Relaxed surfaces of Ti4ZnGa11 (P4mm)

Miller indices refer to the conventional cell with roughly a = 3.9 Å, c = 16.8 Å. A slab's termination, or an adsorbate's site, needn't be the most stable one. Unless it was free, the lattice is the bulk crystal's, which may come from another functional.

A (001) slab (11 Ga, 4 Ti and 1 Zn atoms), relaxed in r2SCAN with the first 8 atoms held:
16
Lattice="3.8339 0 0 0 3.8339 0 0 0 29.2154" pbc="T T F"
Ga 1.917 1.917 5.937
Ti 0 0 6.336
Ga 1.917 0 8.162
Ga 0 1.917 8.162
Ti 0 0 10.113
Ga 1.917 1.917 10.297
Ga 1.917 0 12.399
Ga 0 1.917 12.399
Zn 0 0 14.397
Ti 1.917 1.917 14.518
Ga 1.917 0 16.398
Ga 0 1.917 16.398
Ti 1.917 1.917 18.339
Ga 0 0 18.515
Ga 1.917 0 20.585
Ga 0 1.917 20.585

A (001) slab with H added as an adsorbate (44 Ga, 1 H, 16 Ti and 4 Zn atoms), relaxed in r2SCAN with the first 32 atoms held:
65
Lattice="7.6679 0 0 0 7.6679 0 0 0 29.2154" pbc="T T F"
Ga 1.917 0 6.121
Ga 5.751 0 6.121
Ga 0 1.917 6.121
Ga 3.834 1.917 6.121
Ga 1.917 3.834 6.121
Ga 5.751 3.834 6.121
Ga 0 5.751 6.121
Ga 3.834 5.751 6.121
Ga 0 0 8.191
Ga 3.834 0 8.191
Ga 0 3.834 8.191
Ga 3.834 3.834 8.191
Ti 1.917 1.917 8.366
Ti 5.751 1.917 8.366
Ti 1.917 5.751 8.366
Ti 5.751 5.751 8.366
Ga 1.917 0 10.306
Ga 5.751 0 10.306
Ga 0 1.917 10.306
Ga 3.834 1.917 10.306
Ga 1.917 3.834 10.306
Ga 5.751 3.834 10.306
Ga 0 5.751 10.306
Ga 3.834 5.751 10.306
Ti 1.917 1.917 12.201
Ti 5.751 1.917 12.201
Ti 1.917 5.751 12.201
Ti 5.751 5.751 12.201
Zn 0 0 12.297
Zn 3.834 0 12.297
Zn 0 3.834 12.297
Zn 3.834 3.834 12.297
Ga 0 1.917 14.305
Ga 3.834 1.917 14.306
Ga 1.917 3.837 14.309
Ga 5.751 3.837 14.309
Ga 0 5.751 14.316
Ga 3.834 5.751 14.315
Ga 1.917 7.665 14.309
Ga 5.751 7.665 14.309
Ga 1.919 1.917 16.417
Ga 5.749 1.917 16.417
Ga 1.917 5.751 16.44
Ga 5.751 5.751 16.44
Ti 0 3.839 16.596
Ti 3.834 3.838 16.598
Ti 0 7.663 16.596
Ti 3.834 7.664 16.598
Ga 0 1.917 18.494
Ga 3.834 1.917 18.527
Ga 3.834 5.751 18.549
Ga 1.914 0 18.555
Ga 5.754 0 18.555
Ga 1.914 3.834 18.555
Ga 5.754 3.834 18.555
Ga 0 5.751 18.578
Ti 0 0.091 20.405
Ti 0 3.743 20.405
Ti 3.834 3.84 20.393
Ti 3.834 7.662 20.393
Ga 2.028 1.917 20.802
Ga 5.64 1.917 20.802
Ga 1.89 5.751 20.767
Ga 5.778 5.751 20.767
H 0 1.917 21.27

A (001) slab with H added as an adsorbate (44 Ga, 1 H, 16 Ti and 4 Zn atoms), relaxed in r2SCAN with the first 32 atoms held:
65
Lattice="7.6679 0 0 0 7.6679 0 0 0 29.2154" pbc="T T F"
Ga 1.917 0 6.121
Ga 5.751 0 6.121
Ga 0 1.917 6.121
Ga 3.834 1.917 6.121
Ga 1.917 3.834 6.121
Ga 5.751 3.834 6.121
Ga 0 5.751 6.121
Ga 3.834 5.751 6.121
Ga 0 0 8.191
Ga 3.834 0 8.191
Ga 0 3.834 8.191
Ga 3.834 3.834 8.191
Ti 1.917 1.917 8.366
Ti 5.751 1.917 8.366
Ti 1.917 5.751 8.366
Ti 5.751 5.751 8.366
Ga 1.917 0 10.306
Ga 5.751 0 10.306
Ga 0 1.917 10.306
Ga 3.834 1.917 10.306
Ga 1.917 3.834 10.306
Ga 5.751 3.834 10.306
Ga 0 5.751 10.306
Ga 3.834 5.751 10.306
Ti 1.917 1.917 12.201
Ti 5.751 1.917 12.201
Ti 1.917 5.751 12.201
Ti 5.751 5.751 12.201
Zn 0 0 12.297
Zn 3.834 0 12.297
Zn 0 3.834 12.297
Zn 3.834 3.834 12.297
Ga 1.917 0.001 14.31
Ga 5.752 0.001 14.306
Ga 0.001 1.917 14.31
Ga 3.834 1.918 14.31
Ga 1.918 3.834 14.31
Ga 5.751 3.834 14.309
Ga 0.001 5.752 14.306
Ga 3.834 5.751 14.309
Ga 1.915 1.915 16.428
Ga 5.75 1.911 16.421
Ga 1.911 5.75 16.421
Ga 5.753 5.753 16.414
Ti 0.003 0.003 16.604
Ti 3.835 3.835 16.577
Ti 7.666 3.824 16.593
Ti 3.824 7.666 16.593
Ga 3.833 1.908 18.522
Ga 1.908 3.833 18.522
Ga 5.736 3.831 18.534
Ga 3.831 5.736 18.534
Ga 7.661 5.751 18.527
Ga 5.751 7.661 18.527
Ga 1.913 0.003 18.58
Ga 0.003 1.913 18.58
Ti 3.788 3.788 20.372
Ti 7.652 3.867 20.359
Ti 7.64 7.64 20.43
Ti 3.867 7.652 20.359
Ga 5.73 1.91 20.718
Ga 1.91 5.73 20.718
Ga 5.728 5.728 20.78
Ga 1.922 1.922 20.854
H 0.877 0.877 21.755

A (001) slab with H added as an adsorbate (44 Ga, 1 H, 16 Ti and 4 Zn atoms), relaxed in r2SCAN with the first 32 atoms held:
65
Lattice="7.6679 0 0 0 7.6679 0 0 0 29.2154" pbc="T T F"
Ga 1.917 1.917 5.937
Ga 5.751 1.917 5.937
Ga 1.917 5.751 5.937
Ga 5.751 5.751 5.937
Ti 0 0 6.336
Ti 3.834 0 6.336
Ti 0 3.834 6.336
Ti 3.834 3.834 6.336
Ga 1.917 0 8.162
Ga 5.751 0 8.162
Ga 0 1.917 8.162
Ga 3.834 1.917 8.162
Ga 1.917 3.834 8.162
Ga 5.751 3.834 8.162
Ga 0 5.751 8.162
Ga 3.834 5.751 8.162
Ti 0 0 10.113
Ti 3.834 0 10.113
Ti 0 3.834 10.113
Ti 3.834 3.834 10.113
Ga 1.917 1.917 10.297
Ga 5.751 1.917 10.297
Ga 1.917 5.751 10.297
Ga 5.751 5.751 10.297
Ga 1.917 0 12.399
Ga 5.751 0 12.399
Ga 0 1.917 12.399
Ga 3.834 1.917 12.399
Ga 1.917 3.834 12.399
Ga 5.751 3.834 12.399
Ga 0 5.751 12.399
Ga 3.834 5.751 12.399
Zn 0.002 0 14.397
Zn 3.831 0 14.397
Zn 0.006 3.834 14.398
Zn 3.827 3.834 14.398
Ti 1.917 1.91 14.526
Ti 5.751 1.917 14.509
Ti 1.917 5.758 14.526
Ti 5.751 5.75 14.509
Ga 1.917 0 16.448
Ga 5.751 0 16.383
Ga 0.01 1.912 16.401
Ga 3.824 1.912 16.401
Ga 1.917 3.834 16.427
Ga 5.751 3.834 16.372
Ga 0.01 5.756 16.401
Ga 3.824 5.756 16.401
Ti 5.751 1.921 18.304
Ti 5.751 5.747 18.304
Ti 1.917 1.88 18.443
Ti 1.917 5.787 18.443
Ga 3.888 0 18.547
Ga 7.614 0 18.547
Ga 0.007 3.834 18.456
Ga 3.827 3.834 18.456
Ga 3.901 1.95 20.526
Ga 7.601 1.95 20.526
Ga 5.751 3.834 20.502
Ga 3.901 5.717 20.526
Ga 7.601 5.717 20.526
Ga 1.917 0 20.607
Ga 1.917 3.834 20.551
Ga 5.751 0 20.749
H 1.917 0 22.161

A (001) slab with S added as an adsorbate (44 Ga, 1 S, 16 Ti and 4 Zn atoms), relaxed in r2SCAN with the first 32 atoms held:
65
Lattice="7.6679 0 0 0 7.6679 0 0 0 29.2154" pbc="T T F"
Ga 1.917 0 6.121
Ga 5.751 0 6.121
Ga 0 1.917 6.121
Ga 3.834 1.917 6.121
Ga 1.917 3.834 6.121
Ga 5.751 3.834 6.121
Ga 0 5.751 6.121
Ga 3.834 5.751 6.121
Ga 0 0 8.191
Ga 3.834 0 8.191
Ga 0 3.834 8.191
Ga 3.834 3.834 8.191
Ti 1.917 1.917 8.366
Ti 5.751 1.917 8.366
Ti 1.917 5.751 8.366
Ti 5.751 5.751 8.366
Ga 1.917 0 10.306
Ga 5.751 0 10.306
Ga 0 1.917 10.306
Ga 3.834 1.917 10.306
Ga 1.917 3.834 10.306
Ga 5.751 3.834 10.306
Ga 0 5.751 10.306
Ga 3.834 5.751 10.306
Ti 1.917 1.917 12.201
Ti 5.751 1.917 12.201
Ti 1.917 5.751 12.201
Ti 5.751 5.751 12.201
Zn 0 0 12.297
Zn 3.834 0 12.297
Zn 0 3.834 12.297
Zn 3.834 3.834 12.297
Ga 0.002 1.909 14.31
Ga 3.84 1.911 14.31
Ga 1.918 3.823 14.311
Ga 5.754 3.824 14.315
Ga 0.003 5.746 14.31
Ga 3.839 5.745 14.311
Ga 1.92 7.658 14.312
Ga 5.752 7.657 14.315
Ga 1.925 1.893 16.428
Ga 5.759 1.893 16.435
Ga 1.925 5.735 16.429
Ga 5.759 5.735 16.435
Ti 0.009 3.815 16.591
Ti 3.84 3.815 16.592
Ti 0.011 7.648 16.593
Ti 3.838 7.648 16.594
Ga 1.926 3.81 18.51
Ga 5.76 3.81 18.514
Ga 0.011 1.879 18.558
Ga 3.842 1.878 18.559
Ga 0.011 5.742 18.558
Ga 3.842 5.742 18.559
Ga 1.926 7.644 18.553
Ga 5.76 7.644 18.568
Ti 3.864 3.809 20.349
Ti 7.659 3.809 20.349
Ti 0.04 7.643 20.463
Ti 3.812 7.643 20.464
Ga 5.762 1.873 20.742
Ga 5.762 5.743 20.743
Ga 1.929 2.055 20.869
Ga 1.928 5.56 20.869
S 1.924 7.644 22.103

A (001) slab with S added as an adsorbate (44 Ga, 1 S, 16 Ti and 4 Zn atoms), relaxed in r2SCAN with the first 32 atoms held:
65
Lattice="7.6679 0 0 0 7.6679 0 0 0 29.2154" pbc="T T F"
Ga 1.917 1.917 5.937
Ga 5.751 1.917 5.937
Ga 1.917 5.751 5.937
Ga 5.751 5.751 5.937
Ti 0 0 6.336
Ti 3.834 0 6.336
Ti 0 3.834 6.336
Ti 3.834 3.834 6.336
Ga 1.917 0 8.162
Ga 5.751 0 8.162
Ga 0 1.917 8.162
Ga 3.834 1.917 8.162
Ga 1.917 3.834 8.162
Ga 5.751 3.834 8.162
Ga 0 5.751 8.162
Ga 3.834 5.751 8.162
Ti 0 0 10.113
Ti 3.834 0 10.113
Ti 0 3.834 10.113
Ti 3.834 3.834 10.113
Ga 1.917 1.917 10.297
Ga 5.751 1.917 10.297
Ga 1.917 5.751 10.297
Ga 5.751 5.751 10.297
Ga 1.917 0 12.399
Ga 5.751 0 12.399
Ga 0 1.917 12.399
Ga 3.834 1.917 12.399
Ga 1.917 3.834 12.399
Ga 5.751 3.834 12.399
Ga 0 5.751 12.399
Ga 3.834 5.751 12.399
Zn 0 0 14.383
Zn 3.834 0 14.398
Zn 0 3.834 14.398
Zn 3.834 3.834 14.377
Ti 1.916 1.916 14.527
Ti 5.752 1.916 14.527
Ti 1.916 5.752 14.527
Ti 5.752 5.752 14.527
Ga 1.905 0 16.415
Ga 5.763 0 16.415
Ga 0 1.905 16.415
Ga 3.834 1.929 16.402
Ga 1.929 3.834 16.402
Ga 5.739 3.834 16.402
Ga 3.834 5.739 16.402
Ga 0 5.763 16.415
Ga 3.834 0 18.358
Ti 1.921 1.921 18.416
Ti 5.747 1.921 18.416
Ga 0 3.834 18.358
Ti 1.921 5.747 18.416
Ti 5.747 5.747 18.416
Ga 0 0 18.526
Ga 3.834 3.834 18.522
Ga 2.01 0 20.491
Ga 5.658 0 20.491
Ga 0 2.01 20.491
Ga 0 5.658 20.491
Ga 3.834 1.922 20.629
Ga 1.922 3.834 20.629
Ga 5.746 3.834 20.629
Ga 3.834 5.746 20.629
S 0 0 21.996

A (114) slab (44 Ga, 16 Ti and 4 Zn atoms), relaxed in r2SCAN with the first 32 atoms held:
64
Lattice="5.422 0 0 0 19.8747 0 0 0 21.6646" pbc="T T F"
Ti 2.711 7.272 9.622
Ti 0 17.239 9.641
Zn 2.711 2.452 9.719
Ga 1.355 4.86 9.669
Ga 4.066 4.86 9.669
Ga 0 7.332 9.661
Ga 1.355 9.864 9.692
Ga 4.066 9.864 9.692
Ga 0 12.397 9.724
Ga 1.355 14.864 9.712
Ga 4.066 14.864 9.712
Ga 2.711 17.393 9.742
Ga 1.355 0.02 9.753
Ga 4.066 0.02 9.753
Ti 0 2.532 9.771
Ti 2.711 12.459 9.764
Ga 1.355 3.381 11.941
Ga 4.066 3.381 11.941
Ti 0 5.793 11.894
Ga 2.711 5.853 11.933
Ti 2.711 15.76 11.913
Zn 0 0.973 11.991
Ti 2.711 1.053 12.043
Ga 1.355 8.384 11.964
Ga 4.066 8.384 11.964
Ga 2.711 10.918 11.996
Ti 0 10.98 12.036
Ga 1.355 13.385 11.984
Ga 4.066 13.385 11.984
Ga 0 15.914 12.014
Ga 1.355 18.415 12.025
Ga 4.066 18.415 12.025
Ga 1.339 6.378 7.083
Ga 4.083 6.378 7.083
Zn 0 4.002 7.188
Ga 2.711 8.878 7.18
Ga 2.711 13.962 7.197
Ga 1.349 16.413 7.156
Ga 4.073 16.413 7.156
Ga 0 19.02 7.307
Ga 1.41 1.561 7.489
Ga 4.012 1.561 7.489
Ti 0 8.766 7.51
Ga 1.315 11.387 7.478
Ga 4.107 11.387 7.478
Ti 2.711 4.074 7.593
Ti 0 14.025 7.635
Ti 2.711 18.748 7.554
Ti 2.711 4.251 14.031
Ti 0 14.225 14.061
Ga 1.399 6.851 14.185
Ga 4.023 6.851 14.185
Ti 2.711 9.495 14.15
Ti 0 19.407 14.211
Ga 1.338 16.841 14.264
Ga 4.084 16.841 14.264
Zn 2.711 19.162 14.416
Ga 1.371 1.836 14.495
Ga 4.051 1.836 14.495
Ga 0 4.307 14.484
Ga 0 9.32 14.466
Ga 2.711 14.298 14.5
Ga 1.349 11.83 14.555
Ga 4.073 11.83 14.555

A (114) slab (44 Ga, 16 Ti and 4 Zn atoms), relaxed in r2SCAN with the first 32 atoms held:
64
Lattice="5.422 0 0 0 19.8747 0 0 0 21.6646" pbc="T T F"
Ga 1.339 6.378 5.833
Ga 4.083 6.378 5.833
Zn 0 4.002 5.938
Ga 2.711 8.878 5.93
Ga 2.711 13.962 5.947
Ga 1.349 16.413 5.906
Ga 4.073 16.413 5.906
Ga 0 19.02 6.057
Ga 1.41 1.561 6.239
Ga 4.012 1.561 6.239
Ga 1.315 11.387 6.228
Ga 4.107 11.387 6.228
Ti 2.711 4.074 6.343
Ti 0 8.766 6.26
Ti 2.711 18.748 6.304
Ti 0 14.025 6.385
Ga 1.355 4.86 8.419
Ga 4.066 4.86 8.419
Ga 0 7.332 8.411
Ti 2.711 7.272 8.372
Ga 1.355 9.864 8.442
Ga 4.066 9.864 8.442
Ti 0 17.239 8.391
Ga 1.355 0.02 8.503
Ga 4.066 0.02 8.503
Ti 0 2.532 8.521
Zn 2.711 2.452 8.469
Ga 0 12.397 8.474
Ti 2.711 12.459 8.514
Ga 1.355 14.864 8.462
Ga 4.066 14.864 8.462
Ga 2.711 17.393 8.492
Ti 0 5.772 10.585
Ti 2.711 15.736 10.612
Ga 2.711 5.865 10.656
Ga 1.353 8.405 10.712
Ga 4.069 8.405 10.712
Ga 0 15.884 10.726
Zn 0 0.975 10.761
Ga 1.33 3.329 10.758
Ga 4.092 3.329 10.758
Ti 0 10.953 10.786
Ga 2.711 10.965 10.784
Ga 1.377 13.326 10.796
Ga 4.045 13.326 10.796
Ga 1.345 18.365 10.757
Ga 4.077 18.365 10.757
Ti 2.711 0.988 10.962
Ti 2.711 4.272 12.792
Ti 0 14.22 12.826
Ga 1.395 6.835 12.911
Ga 4.027 6.835 12.911
Ti 2.711 9.485 12.904
Ti 0 19.4 12.937
Ga 1.323 16.765 13.018
Ga 4.099 16.765 13.018
Zn 2.711 19 13.133
Ga 0 9.308 13.218
Ga 1.359 1.862 13.291
Ga 4.063 1.862 13.291
Ga 0 4.338 13.256
Ga 1.347 11.814 13.341
Ga 4.075 11.814 13.341
Ga 2.711 14.299 13.269

A (114) slab (44 Ga, 16 Ti and 4 Zn atoms), relaxed in r2SCAN with the first 32 atoms held:
64
Lattice="5.422 0 0 0 19.8747 0 0 0 21.6646" pbc="T T F"
Ga 1.371 1.836 5.92
Ga 4.051 1.836 5.92
Ga 0 4.307 5.93
Ga 0 9.32 5.948
Ga 1.349 11.83 5.859
Ga 4.073 11.83 5.859
Ga 2.711 14.298 5.915
Zn 2.711 19.162 5.999
Ga 1.399 6.851 6.23
Ga 4.023 6.851 6.23
Ga 1.338 16.841 6.151
Ga 4.084 16.841 6.151
Ti 0 19.407 6.204
Ti 2.711 9.495 6.265
Ti 2.711 4.251 6.384
Ti 0 14.225 6.353
Zn 0 0.973 8.424
Ti 2.711 1.053 8.372
Ga 2.711 10.918 8.419
Ti 0 10.98 8.379
Ga 1.355 13.385 8.43
Ga 4.066 13.385 8.43
Ga 0 15.914 8.401
Ga 1.355 18.415 8.39
Ga 4.066 18.415 8.39
Ga 1.355 3.381 8.474
Ga 4.066 3.381 8.474
Ti 0 5.793 8.521
Ga 2.711 5.853 8.481
Ga 1.355 8.384 8.451
Ga 4.066 8.384 8.451
Ti 2.711 15.76 8.501
Ti 0 2.583 10.649
Ti 2.711 12.483 10.583
Ga 1.355 0.025 10.673
Ga 4.067 0.025 10.673
Zn 2.711 2.482 10.682
Ga 1.361 9.851 10.718
Ga 4.061 9.851 10.718
Ga 0 12.379 10.673
Ga 2.711 17.313 10.703
Ga 1.336 4.931 10.81
Ga 4.086 4.931 10.81
Ga 0 7.287 10.796
Ti 2.711 7.307 10.796
Ga 1.378 14.913 10.764
Ga 4.044 14.913 10.764
Ti 0 17.296 10.781
Ti 2.711 4.086 12.845
Ti 0 14.009 12.793
Ti 2.711 18.748 12.846
Ga 1.411 1.586 12.925
Ga 4.011 1.586 12.925
Ti 0 8.787 12.907
Ga 1.321 11.412 12.916
Ga 4.101 11.412 12.916
Ga 0 19.05 13.107
Ga 2.711 8.893 13.244
Ga 2.711 13.936 13.24
Zn 0 4.011 13.273
Ga 1.348 16.414 13.278
Ga 4.074 16.414 13.278
Ga 1.341 6.402 13.371
Ga 4.081 6.402 13.371

A (114) slab with H added as an adsorbate (88 Ga, 1 H, 32 Ti and 8 Zn atoms), relaxed in r2SCAN with the first 64 atoms held:
129
Lattice="10.844 0 0 0 19.8747 0 0 0 21.6646" pbc="T T F"
Ga 1.339 6.378 5.833
Ga 4.083 6.378 5.833
Ga 6.761 6.378 5.833
Ga 9.505 6.378 5.833
Zn 0 4.002 5.938
Zn 5.422 4.002 5.938
Ga 2.711 8.878 5.93
Ga 8.133 8.878 5.93
Ga 2.711 13.962 5.947
Ga 8.133 13.962 5.947
Ga 1.349 16.413 5.906
Ga 4.073 16.413 5.906
Ga 6.771 16.413 5.906
Ga 9.495 16.413 5.906
Ga 0 19.02 6.057
Ga 5.422 19.02 6.057
Ga 1.41 1.561 6.239
Ga 4.012 1.561 6.239
Ga 6.832 1.561 6.239
Ga 9.434 1.561 6.239
Ga 1.315 11.387 6.228
Ga 4.107 11.387 6.228
Ga 6.737 11.387 6.228
Ga 9.529 11.387 6.228
Ti 2.711 4.074 6.343
Ti 8.133 4.074 6.343
Ti 0 8.766 6.26
Ti 5.422 8.766 6.26
Ti 2.711 18.748 6.304
Ti 8.133 18.748 6.304
Ti 0 14.025 6.385
Ti 5.422 14.025 6.385
Ga 1.355 4.86 8.419
Ga 4.066 4.86 8.419
Ga 6.777 4.86 8.419
Ga 9.488 4.86 8.419
Ga 0 7.332 8.411
Ti 2.711 7.272 8.372
Ga 5.422 7.332 8.411
Ti 8.133 7.272 8.372
Ga 1.355 9.864 8.442
Ga 4.066 9.864 8.442
Ga 6.777 9.864 8.442
Ga 9.488 9.864 8.442
Ti 0 17.239 8.391
Ti 5.422 17.239 8.391
Ga 1.355 0.02 8.503
Ga 4.066 0.02 8.503
Ga 6.777 0.02 8.503
Ga 9.488 0.02 8.503
Ti 0 2.532 8.521
Zn 2.711 2.452 8.469
Ti 5.422 2.532 8.521
Zn 8.133 2.452 8.469
Ga 0 12.397 8.474
Ga 5.422 12.397 8.474
Ti 2.711 12.459 8.514
Ti 8.133 12.459 8.514
Ga 1.355 14.864 8.462
Ga 4.066 14.864 8.462
Ga 6.777 14.864 8.462
Ga 9.488 14.864 8.462
Ga 2.711 17.393 8.492
Ga 8.133 17.393 8.492
Ti 5.416 5.772 10.588
Ti 10.839 5.778 10.585
Ti 2.718 15.735 10.605
Ti 8.133 15.739 10.612
Ga 1.33 3.345 10.734
Ga 2.706 5.869 10.655
Ga 8.126 5.867 10.657
Ga 1.345 8.409 10.71
Ga 4.066 8.41 10.709
Ga 6.767 8.408 10.711
Ga 9.488 8.412 10.705
Ga 0 15.886 10.715
Ga 5.424 15.895 10.728
Ga 4.082 18.372 10.747
Zn 5.403 0.982 10.778
Zn 10.829 0.963 10.77
Ga 4.085 3.328 10.769
Ga 6.744 3.331 10.753
Ga 9.512 3.331 10.766
Ga 2.708 10.966 10.783
Ti 5.419 10.953 10.785
Ga 8.129 10.966 10.783
Ti 10.84 10.952 10.786
Ga 1.376 13.325 10.799
Ga 4.044 13.327 10.796
Ga 6.798 13.328 10.799
Ga 9.463 13.328 10.798
Ga 1.389 18.382 10.808
Ga 6.787 18.379 10.768
Ga 9.522 18.39 10.764
Ti 2.692 0.991 10.928
Ti 8.114 0.997 10.915
Ti 2.689 4.282 12.794
Ti 8.111 4.273 12.791
Ti 5.419 14.224 12.826
Ti 10.838 14.223 12.828
Ga 1.383 6.845 12.911
Ga 4.019 6.84 12.907
Ga 6.799 6.837 12.906
Ga 9.43 6.851 12.906
Ti 2.705 9.488 12.904
Ti 8.126 9.489 12.905
Ti 5.407 19.386 12.944
Ga 1.325 16.724 12.965
Ga 4.081 16.803 13.002
Ga 6.745 16.783 13.011
Ga 9.521 16.797 13.002
Ti 0.048 19.431 13.019
Zn 8.142 19.054 13.143
Ga 1.308 1.945 13.239
Ga 5.416 9.313 13.222
Ga 10.838 9.315 13.223
Ga 4.027 1.819 13.293
Ga 6.76 1.849 13.271
Ga 9.451 1.867 13.283
Ga 5.397 4.323 13.268
Ga 10.808 4.38 13.268
Ga 1.342 11.817 13.342
Ga 4.073 11.812 13.339
Ga 6.763 11.819 13.341
Ga 9.493 11.818 13.342
Ga 2.713 14.291 13.271
Ga 8.127 14.305 13.271
Zn 2.722 19.049 13.268
H 1.393 19.8 14.206

A (114) slab with H added as an adsorbate (88 Ga, 1 H, 32 Ti and 8 Zn atoms), relaxed in r2SCAN with the first 64 atoms held:
129
Lattice="10.844 0 0 0 19.8747 0 0 0 21.6646" pbc="T T F"
Ga 1.371 1.836 5.92
Ga 4.051 1.836 5.92
Ga 6.793 1.836 5.92
Ga 9.473 1.836 5.92
Ga 0 4.307 5.93
Ga 5.422 4.307 5.93
Ga 0 9.32 5.948
Ga 5.422 9.32 5.948
Ga 1.349 11.83 5.859
Ga 4.073 11.83 5.859
Ga 6.771 11.83 5.859
Ga 9.495 11.83 5.859
Ga 2.711 14.298 5.915
Ga 8.133 14.298 5.915
Zn 2.711 19.162 5.999
Zn 8.133 19.162 5.999
Ga 1.399 6.851 6.23
Ga 4.023 6.851 6.23
Ga 6.821 6.851 6.23
Ga 9.445 6.851 6.23
Ga 1.338 16.841 6.151
Ga 4.084 16.841 6.151
Ga 6.76 16.841 6.151
Ga 9.506 16.841 6.151
Ti 0 19.407 6.204
Ti 5.422 19.407 6.204
Ti 2.711 9.495 6.265
Ti 8.133 9.495 6.265
Ti 2.711 4.251 6.384
Ti 8.133 4.251 6.384
Ti 0 14.225 6.353
Ti 5.422 14.225 6.353
Zn 0 0.973 8.424
Zn 5.422 0.973 8.424
Ti 2.711 1.053 8.372
Ti 8.133 1.053 8.372
Ga 2.711 10.918 8.419
Ga 8.133 10.918 8.419
Ti 0 10.98 8.379
Ti 5.422 10.98 8.379
Ga 1.355 13.385 8.43
Ga 4.066 13.385 8.43
Ga 6.777 13.385 8.43
Ga 9.488 13.385 8.43
Ga 0 15.914 8.401
Ga 5.422 15.914 8.401
Ga 1.355 18.415 8.39
Ga 4.066 18.415 8.39
Ga 6.777 18.415 8.39
Ga 9.488 18.415 8.39
Ga 1.355 3.381 8.474
Ga 4.066 3.381 8.474
Ga 6.777 3.381 8.474
Ga 9.488 3.381 8.474
Ti 0 5.793 8.521
Ti 5.422 5.793 8.521
Ga 2.711 5.853 8.481
Ga 8.133 5.853 8.481
Ga 1.355 8.384 8.451
Ga 4.066 8.384 8.451
Ga 6.777 8.384 8.451
Ga 9.488 8.384 8.451
Ti 2.711 15.76 8.501
Ti 8.133 15.76 8.501
Ti 2.711 12.485 10.585
Ti 8.134 12.48 10.59
Ga 4.071 19.828 10.604
Ga 1.349 0.029 10.687
Ga 6.764 0.008 10.688
Ga 9.486 0.012 10.669
Zn 2.696 2.506 10.688
Zn 8.122 2.466 10.686
Ti 5.408 2.575 10.668
Ti 10.837 2.577 10.65
Ga 1.356 9.85 10.711
Ga 6.789 9.848 10.711
Ga 9.48 9.843 10.712
Ga 4.061 9.857 10.707
Ga 5.423 12.371 10.671
Ga 10.843 12.374 10.667
Ga 2.706 17.302 10.707
Ga 8.13 17.31 10.711
Ga 1.362 4.929 10.829
Ga 4.103 4.941 10.846
Ga 6.764 4.932 10.795
Ga 9.518 4.928 10.809
Ga -0.001 7.277 10.802
Ti 2.705 7.326 10.781
Ga 5.422 7.307 10.789
Ti 8.132 7.303 10.806
Ga 1.376 14.911 10.764
Ga 4.041 14.91 10.769
Ga 6.801 14.911 10.764
Ga 9.463 14.912 10.766
Ti 5.418 17.279 10.764
Ti 10.839 17.293 10.776
Ga 3.995 1.379 12.788
Ti 8.138 4.092 12.841
Ti 0.001 14.004 12.791
Ti 5.426 14.005 12.792
Ga 1.403 1.596 12.94
Ga 6.798 1.572 12.913
Ga 9.416 1.562 12.917
Ti 2.763 4.089 12.918
Ti 0.001 8.781 12.906
Ti 5.431 8.822 12.902
Ga 1.318 11.43 12.908
Ga 4.107 11.424 12.915
Ga 6.749 11.408 12.907
Ga 9.523 11.398 12.909
Ti 2.715 18.726 12.854
Ti 8.132 18.742 12.859
Ga 0.004 19.026 13.118
Ga 8.14 8.894 13.249
Ga 2.702 8.974 13.227
Ga 2.714 13.933 13.245
Ga 8.137 13.932 13.242
Ga 5.438 18.934 13.16
Zn 0.011 4.013 13.252
Zn 5.535 4.02 13.286
Ga 4.031 6.569 13.309
Ga 1.349 16.404 13.278
Ga 4.081 16.405 13.303
Ga 6.775 16.402 13.293
Ga 9.501 16.413 13.288
Ga 1.346 6.406 13.363
Ga 6.749 6.415 13.36
Ga 9.502 6.403 13.375
H 4.122 3.766 14.145
